Relaxed surfaces of BiAlTeO6 (P-31c)

Miller indices refer to the conventional cell with roughly a = 5.0 Å, c = 9.9 Å. A slab's termination, or an adsorbate's site, needn't be the most stable one. Unless it was free, the lattice is the bulk crystal's, which may come from another functional.

A (0001) slab (8 Al, 8 Bi, 48 O and 8 Te atoms), relaxed in r2SCAN:
72
Lattice="5.078 0 0 0 8.7953 0 0 0 34.5346" pbc="T T F"
Bi 0.023 8.775 7.626
O 1.534 2.631 8.642
O 1.53 6.208 8.615
O 4.148 1.543 8.681
O 4.466 4.381 8.687
O 4.105 7.267 8.675
O 1.846 8.778 8.668
Al 0.024 2.974 9.691
Te 0.035 5.809 9.678
Te 2.489 1.515 9.784
Al 2.494 7.295 9.758
O 3.496 6.057 10.731
O 0.904 1.639 10.844
O 3.517 2.771 10.758
O 0.703 4.382 10.812
O 0.927 7.146 10.821
O 3.134 8.793 10.75
Bi 2.536 4.441 12.23
Bi 0.008 8.754 12.264
O 1.893 0.006 13.683
O 4.129 1.639 13.698
O 1.614 2.766 13.694
O 4.448 4.411 13.712
O 1.572 6.036 13.7
O 4.123 7.124 13.703
Al 2.548 1.473 14.743
Te 0.01 2.933 14.75
Al 5.071 5.856 14.77
Te 2.531 7.326 14.763
O 3.176 0.011 15.8
O 0.971 1.641 15.804
O 3.491 2.744 15.816
O 0.647 4.406 15.828
O 3.485 6.031 15.824
O 0.928 7.152 15.812
Bi 5.077 0.021 17.274
Bi 2.54 4.376 17.26
O 4.126 1.654 18.719
O 1.568 2.757 18.73
O 4.441 4.386 18.735
O 1.61 6.041 18.722
O 4.132 7.162 18.71
O 1.892 8.787 18.707
Te 2.529 1.464 19.785
Al 5.069 2.925 19.792
Te 0.008 5.867 19.771
Al 2.546 7.337 19.765
O 0.925 1.632 20.84
O 3.488 2.758 20.837
O 3.494 6.069 20.831
O 0.967 7.157 20.834
O 3.169 8.782 20.823
O 0.646 4.392 20.851
Bi 2.531 4.439 22.27
Bi 0.003 8.752 22.305
O 1.836 0.015 23.723
O 1.635 2.759 23.69
O 1.612 6.047 23.713
O 4.1 1.627 23.777
O 4.482 4.4 23.784
O 4.121 7.136 23.803
Al 2.515 1.423 24.844
Te 0.05 2.882 24.751
Al 0.045 5.898 24.777
Te 2.504 7.384 24.857
O 3.151 0.017 25.847
O 1.005 1.767 25.892
O 3.469 2.855 25.853
O 0.693 4.415 25.867
O 3.512 5.926 25.859
O 1.009 6.985 25.92
Bi 2.516 4.418 26.909

A (0001) slab (4 Al, 4 Bi, 24 O and 4 Te atoms), relaxed in r2SCAN with the first 18 atoms held:
36
Lattice="5.078 0 0 -2.539 4.3977 0 0 0 33.0825" pbc="T T F"
O -0.94 1.649 12.249
O 1.581 2.76 12.249
O -0.641 4.387 12.249
Te 2.539 1.466 13.306
Al 0 2.932 13.306
O 0.94 1.649 14.363
O -1.581 2.76 14.363
O 0.641 4.387 14.363
Bi 0 0 15.815
O 1.898 0.011 17.267
O 4.12 1.638 17.267
O 1.599 2.749 17.267
Al 2.539 1.466 18.325
Te 0 2.932 18.325
O 3.18 0.011 19.382
O 0.958 1.638 19.382
O 3.479 2.749 19.382
Bi 0 0 20.834
O 1.863 0.035 7.577
O 4.116 1.595 7.577
O 1.638 2.767 7.577
Al 2.539 1.466 8.445
Te 0 2.932 8.395
O 0.934 1.624 9.645
O -1.599 2.776 9.645
O 0.665 4.395 9.645
Bi 0 0 10.716
O -0.899 1.685 22.308
O 1.529 2.776 22.308
O -0.63 4.334 22.308
Te 2.539 1.466 23.313
Al 0 2.932 23.411
O 0.694 1.592 24.568
O -1.507 3 24.568
O 0.813 4.202 24.568
Bi 0 0 25.656

A (10-12) slab (8 Al, 8 Bi, 48 O and 8 Te atoms), relaxed in r2SCAN:
72
Lattice="5.078 0 0 0 13.3456 0 0 0 26.6196" pbc="T T F"
O 3.936 0.007 7.372
O 1.517 6.9 7.354
O 0.472 9.465 7.532
O 3.106 2.625 7.565
O 4.063 6.18 7.946
Al 2.544 1.036 8.075
Te 0.035 7.755 8.084
O 1.551 12.719 8.061
Bi 4.783 3.609 8.186
Bi 2.553 10.522 8.367
O 0.827 1.651 8.612
O 3.411 8.404 8.778
Al 2.524 6.674 8.89
Te 5.007 13.287 8.892
O 1.967 4.904 9.243
O 4.414 11.484 9.347
O 3.436 0.825 9.694
O 0.938 7.553 9.734
O 4.256 3.738 10.374
O 1.734 10.464 10.403
O 3.29 6.451 10.644
O 0.684 13.09 10.653
Te 2.635 4.656 10.981
Al 0.09 11.331 11.061
O 1.704 2.984 11.351
O 4.262 9.65 11.41
Bi 2.54 0.797 11.75
Bi 5.062 7.406 11.817
O 1.073 5.295 11.921
O 3.624 11.983 11.951
Al 0.109 3.668 12.124
Te 2.649 10.348 12.182
O 4.453 1.969 12.572
O 3.649 4.629 12.604
O 1.919 8.637 12.617
O 1.073 11.31 12.633
O 1.466 0.89 13.987
O 0.62 3.563 14.002
O 3.968 7.571 14.015
O 3.164 10.231 14.047
Te 4.968 1.851 14.437
Al 2.43 8.532 14.496
O 3.993 0.216 14.668
O 1.466 6.905 14.698
Bi 2.555 4.794 14.802
Bi 5.077 11.403 14.87
O 3.355 2.549 15.209
O 0.835 9.216 15.269
Al 2.449 0.869 15.558
Te 4.982 7.544 15.639
O 4.327 5.749 15.976
O 1.855 12.456 15.967
O 0.805 1.736 16.216
O 3.361 8.462 16.245
O 1.601 4.647 16.886
O 4.181 11.375 16.925
O 3.203 0.716 17.272
O 0.572 7.295 17.377
Al 0.015 5.526 17.73
Te 2.61 12.258 17.728
O 4.206 3.796 17.842
O 1.712 10.549 18.007
Bi 5.064 1.678 18.252
Bi 2.834 8.591 18.434
Te 2.504 4.445 18.535
Al 5.073 11.164 18.545
O 0.988 12.826 18.558
O 3.553 6.02 18.674
O 2.067 2.735 19.088
O 4.511 9.575 19.055
O 3.681 12.193 19.247
O 1.022 5.299 19.265

A (10-10) slab (6 Al, 6 Bi, 36 O and 6 Te atoms), relaxed in r2SCAN:
54
Lattice="5.078 0 0 0 10.0373 0 0 0 29.1189" pbc="T T F"
O 4.005 1.602 7.324
O 1.073 3.417 7.324
Al 2.539 2.509 7.669
O 1.545 1.316 8.588
Te 0 2.509 8.621
O 3.533 3.703 8.588
O 4.359 1.508 10.109
O 0.719 3.511 10.109
Bi 2.604 5.104 10.282
O 4.395 6.367 10.324
O 0.683 8.689 10.324
Bi 2.474 9.952 10.282
Al 0 2.509 11.507
Te 0 7.528 11.641
O 1.612 1.39 11.706
O 3.466 3.629 11.706
O 1.614 6.452 11.908
O 3.464 8.604 11.908
O 4.149 1.492 12.82
O 0.929 3.526 12.82
Te 2.539 2.509 13.024
O 4.132 6.515 13.025
O 0.946 8.541 13.025
Al 2.539 7.528 13.171
O 1.915 1.432 14.476
O 3.163 3.586 14.476
Bi 0 0 14.559
Bi 0 5.019 14.559
O 1.915 6.451 14.643
O 3.163 8.605 14.643
Al 2.539 2.509 15.948
O 4.132 1.496 16.094
O 0.946 3.522 16.094
Te 2.539 7.528 16.094
O 4.149 6.511 16.299
O 0.929 8.545 16.299
O 1.614 1.434 17.211
O 3.464 3.585 17.211
O 1.612 6.409 17.413
O 3.466 8.647 17.413
Te 0 2.509 17.478
Al 0 7.528 17.612
Bi 2.604 0.085 18.837
O 4.395 1.348 18.795
O 0.683 3.671 18.795
Bi 2.474 4.933 18.837
O 4.359 6.526 19.01
O 0.719 8.53 19.01
O 1.545 6.335 20.531
Te 0 7.528 20.498
O 3.533 8.721 20.531
Al 2.539 7.528 21.45
O 4.005 6.62 21.794
O 1.073 8.436 21.794

A (11-24) slab (12 Al, 12 Bi, 72 O and 12 Te atoms), relaxed in r2SCAN:
108
Lattice="8.7953 0 0 0 14.279 0 0 0 23.9862" pbc="T T F"
O 8.687 0.669 6.952
O 6.583 5.399 7.043
O 0.109 7.809 6.952
O 2.212 12.539 7.043
O 2.628 1.159 7.395
O 6.167 8.299 7.395
O 6.255 1.372 7.517
O 2.54 8.512 7.517
Te 7.403 6.918 7.638
Te 1.392 14.058 7.638
Bi 8.611 3.643 7.727
O 2.719 5.668 7.705
Bi 0.184 10.782 7.727
O 6.076 12.807 7.705
Al 1.547 6.959 7.836
Al 7.248 14.099 7.836
O 0.12 5.713 8.201
O 8.676 12.853 8.201
O 4.324 2.94 8.9
O 4.471 10.079 8.9
O 1.456 3.11 9.114
Bi 4.204 5.338 9.064
O 7.339 10.25 9.114
Bi 4.591 12.478 9.064
Al 2.916 1.681 9.17
Al 5.879 8.821 9.17
Te 5.849 1.814 9.283
O 7.168 3.317 9.265
Te 2.946 8.953 9.283
O 1.627 10.456 9.265
O 1.634 0.228 9.457
O 7.162 7.367 9.457
O 7.229 0.435 9.592
O 4.429 0.558 9.587
O 1.567 7.574 9.592
O 4.366 7.698 9.587
O 2.8 4.964 10.843
O 5.996 12.103 10.843
O 0.015 4.787 10.864
O 8.78 11.926 10.864
O 2.71 2.105 10.994
Te 1.461 3.544 11.047
O 6.085 9.245 10.994
Te 7.335 10.684 11.047
O 6.164 5.045 11.125
O 2.631 12.184 11.125
Bi 0.03 0.009 11.215
O 6.008 2.278 11.153
Al 7.345 3.628 11.2
Bi 8.765 7.149 11.215
O 2.787 9.418 11.153
Al 1.45 10.768 11.2
O 8.753 2.383 11.395
O 0.042 9.523 11.395
O 4.356 6.562 12.592
O 4.44 13.702 12.592
Bi 4.367 1.797 12.771
Al 2.948 5.317 12.786
O 1.611 6.667 12.833
Bi 4.428 8.936 12.771
Al 5.848 12.457 12.786
O 7.185 13.807 12.833
O 1.767 3.901 12.862
Te 5.858 5.401 12.939
O 7.029 11.04 12.862
Te 2.937 12.541 12.939
O 7.108 6.84 12.992
O 1.687 13.98 12.992
O 7.197 3.982 13.143
O 4.413 4.159 13.123
O 1.598 11.121 13.143
O 4.382 11.298 13.123
O 8.764 1.248 14.399
O 5.964 1.371 14.394
O 0.031 8.387 14.399
O 2.831 8.511 14.394
O 2.764 1.578 14.529
O 6.031 8.718 14.529
O 2.77 5.628 14.721
Te 1.452 7.132 14.704
O 6.025 12.768 14.721
Te 7.344 14.271 14.704
Al 1.482 0.125 14.816
Al 7.314 7.264 14.816
Bi 8.602 3.607 14.922
O 5.854 5.835 14.872
Bi 0.193 10.747 14.922
O 2.942 12.974 14.872
O 8.722 6.005 15.087
O 0.073 13.145 15.087
O 4.517 3.232 15.785
O 4.278 10.372 15.785
Al 5.945 1.986 16.15
Al 2.85 9.126 16.15
Te 3.006 2.027 16.348
O 7.117 3.278 16.281
Bi 4.213 5.303 16.259
Te 5.79 9.167 16.348
O 1.679 10.417 16.281
Bi 4.582 12.442 16.259
O 6.938 0.434 16.469
O 1.858 7.573 16.469
O 1.769 0.646 16.592
O 7.026 7.786 16.592
O 2.185 3.546 16.943
O 6.61 10.686 16.943
O 4.506 1.137 17.035
O 4.289 8.276 17.035
